Relaxed crystal structures

Ti2GeSi3 (C2), relaxed in r2SCAN:
{"group": "C2", "cell": {"a": 4.841, "b": 8.336, "c": 4.928, "beta": 119.48}, "sites": [["Ti", "2a", 0, 0, 0], ["Ge", "2a", 0, 0.3352, 0], ["Si", "2a", 0, 0.6622, 0], ["Ti", "2b", 0, 0.7487, 0.5], ["Si", "2b", 0, 0.0881, 0.5], ["Si", "2b", 0, 0.4157, 0.5]]}

La2GeSi3 (Imm2), relaxed in r2SCAN:
{"group": "Imm2", "cell": {"a": 4.439, "b": 4.352, "c": 13.9}, "sites": [["La", "2a", 0, 0, 0], ["La", "2b", 0, 0.5, 0.2478], ["Ge", "2a", 0, 0, 0.4145], ["Si", "2a", 0, 0, 0.5871], ["Si", "2b", 0, 0.5, 0.6642], ["Si", "2b", 0, 0.5, 0.832]]}

TiTaGeSi3 (C2), relaxed in r2SCAN:
{"group": "C2", "cell": {"a": 4.839, "b": 8.397, "c": 4.956, "beta": 119.39}, "sites": [["Ta", "2a", 0, 0, 0], ["Ge", "2a", 0, 0.3373, 0], ["Si", "2a", 0, 0.6593, 0], ["Ti", "2b", 0, 0.7472, 0.5], ["Si", "2b", 0, 0.0973, 0.5], ["Si", "2b", 0, 0.4042, 0.5]]}

ZrTiGeSi3 (C2), relaxed in PBEsol:
{"group": "C2", "cell": {"a": 4.971, "b": 8.501, "c": 5.047, "beta": 119.57}, "sites": [["Zr", "2a", 0, 0, 0], ["Ge", "2a", 0, 0.3371, 0], ["Si", "2a", 0, 0.6612, 0], ["Ti", "2b", 0, 0.7486, 0.5], ["Si", "2b", 0, 0.0932, 0.5], ["Si", "2b", 0, 0.4106, 0.5]]}

Sc3GeSi4 (P-6), relaxed in PBEsol:
{"group": "P-6", "cell": {"a": 6.312, "c": 3.845}, "sites": [["Sc", "3j", 0.6444, 0.0022, 0], ["Si", "3k", 0.2463, 0.0047, 0.5], ["Ge", "1d", "1/3", "2/3", 0.5], ["Si", "1f", "2/3", "1/3", 0.5]]}

Ti3GeSi5 (C2), relaxed in r2SCAN:
{"group": "C2", "cell": {"a": 4.739, "b": 8.218, "c": 6.6, "beta": 90}, "sites": [["Ti", "2a", 0, 0.5, 0], ["Ge", "2a", 0, 0.1637, 0], ["Si", "2a", 0, 0.8384, 0], ["Ti", "4c", 0.2512, 0.2498, 0.3353], ["Si", "4c", 0.2415, 0.9184, 0.3325], ["Si", "4c", 0.7528, 0.0778, 0.338]]}

HfTi3GeSi7 (P-1), relaxed in r2SCAN:
{"group": "P-1", "cell": {"a": 4.961, "b": 7.744, "c": 9.692, "alpha": 81.35, "beta": 75.73, "gamma": 79.81}, "sites": [["Hf", "2i", 0.1876, 0.06, 0.0927], ["Ge", "2i", 0.8466, 0.3941, 0.0949], ["Si", "2i", 0.5104, 0.7244, 0.1046], ["Ti", "2i", 0.3077, 0.4334, 0.1602], ["Si", "2i", 0.975, 0.7594, 0.1614], ["Si", "2i", 0.6343, 0.1034, 0.1727], ["Ti", "2i", 0.6841, 0.5597, 0.3482], ["Si", "2i", 0.3561, 0.8879, 0.3462], ["Si", "2i", 0.0167, 0.2308, 0.3551], ["Ti", "2i", 0.8128, 0.9366, 0.4075], ["Si", "2i", 0.4816, 0.2672, 0.4043], ["Si", "2i", 0.1431, 0.6034, 0.4093]]}

TiVGeSi3 (C2), relaxed in PBEsol:
{"group": "C2", "cell": {"a": 4.709, "b": 8.134, "c": 4.846, "beta": 119.15}, "sites": [["V", "2a", 0, 0, 0], ["Ge", "2a", 0, 0.3342, 0], ["Si", "2a", 0, 0.6624, 0], ["Ti", "2b", 0, 0.7485, 0.5], ["Si", "2b", 0, 0.0893, 0.5], ["Si", "2b", 0, 0.4138, 0.5]]}

Ti4AlGeSi6 (P-1), relaxed in r2SCAN:
{"group": "P-1", "cell": {"a": 4.952, "b": 7.702, "c": 9.626, "alpha": 81.29, "beta": 75.73, "gamma": 79.55}, "sites": [["Ti", "2i", 0.1861, 0.0632, 0.0893], ["Ge", "2i", 0.8508, 0.3898, 0.0959], ["Si", "2i", 0.5122, 0.732, 0.0956], ["Ti", "2i", 0.3082, 0.4375, 0.159], ["Si", "2i", 0.9719, 0.7734, 0.1628], ["Si", "2i", 0.6422, 0.1015, 0.1601], ["Ti", "2i", 0.6885, 0.5568, 0.3453], ["Al", "2i", 0.3534, 0.8914, 0.3416], ["Si", "2i", 0.0277, 0.2218, 0.3527], ["Ti", "2i", 0.8108, 0.9367, 0.4056], ["Si", "2i", 0.4863, 0.2621, 0.408], ["Si", "2i", 0.1405, 0.6027, 0.4106]]}

Ti5AlGeSi8 (P-1), relaxed in r2SCAN:
{"group": "P-1", "cell": {"a": 4.941, "b": 7.683, "c": 11.819, "alpha": 102.03, "beta": 91.05, "gamma": 79.54}, "sites": [["Ti", "2i", 0.2227, 0.098, 0.0711], ["Ge", "2i", 0.8889, 0.4271, 0.0762], ["Si", "2i", 0.5505, 0.7707, 0.0775], ["Ti", "2i", 0.3722, 0.5003, 0.1272], ["Si", "2i", 0.0365, 0.8398, 0.1324], ["Si", "2i", 0.7068, 0.1643, 0.1284], ["Ti", "2i", 0.8248, 0.6936, 0.277], ["Al", "2i", 0.49, 0.0291, 0.2758], ["Si", "2i", 0.1659, 0.3622, 0.28], ["Ti", "2i", 0.9721, 0.1022, 0.3294], ["Si", "2i", 0.6445, 0.422, 0.3224], ["Si", "2i", 0.3028, 0.7673, 0.3289], ["Ti", "2i", 0.424, 0.3051, 0.4788], ["Si", "2i", 0.0922, 0.6293, 0.4711], ["Si", "2i", 0.7537, 0.9693, 0.4776]]}

Ti5AlGeSi8 (Amm2), relaxed in r2SCAN:
{"group": "Amm2", "cell": {"a": 3.582, "b": 17.857, "c": 13.585}, "sites": [["Ti", "2a", 0, 0, 0.103], ["Ti", "4d", 0, 0.1994, 0.109], ["Ti", "4d", 0, 0.3983, 0.1058], ["Al", "2a", 0, 0, 0.7556], ["Si", "4d", 0, 0.199, 0.7547], ["Si", "4d", 0, 0.3988, 0.7559], ["Si", "2a", 0, 0, 0.444], ["Ge", "4d", 0, 0.2015, 0.4463], ["Si", "4d", 0, 0.4014, 0.4458], ["Ti", "2b", 0.5, 0, 0.9067], ["Ti", "4e", 0.5, 0.1984, 0.9009], ["Ti", "4e", 0.5, 0.399, 0.9044], ["Al", "2b", 0.5, 0, 0.2541], ["Si", "4e", 0.5, 0.1993, 0.2547], ["Si", "4e", 0.5, 0.3988, 0.2536], ["Si", "2b", 0.5, 0, 0.5657], ["Si", "4e", 0.5, 0.2011, 0.5697], ["Si", "4e", 0.5, 0.4012, 0.5641]]}

Ti5AlGeSi8 (I41/a), relaxed in r2SCAN:
{"group": "I4_1/a", "origin": 1, "cell": {"a": 7.998, "c": 27.175}, "sites": [["Al", "4a", 0, 0, 0], ["Al", "4b", 0, 0, 0.5], ["Si", "16f", 0.3994, 0.1982, -0.0004], ["Si", "16f", 0.3994, 0.1986, 0.5004], ["Ti", "8e", 0, 0, 0.1762], ["Ti", "16f", 0.3963, 0.2031, 0.1761], ["Ti", "16f", 0.2014, 0.602, 0.1755], ["Ge", "8e", 0, 0, 0.3453], ["Si", "16f", 0.4, 0.2004, 0.3435], ["Si", "16f", 0.1967, 0.599, 0.3458]]}
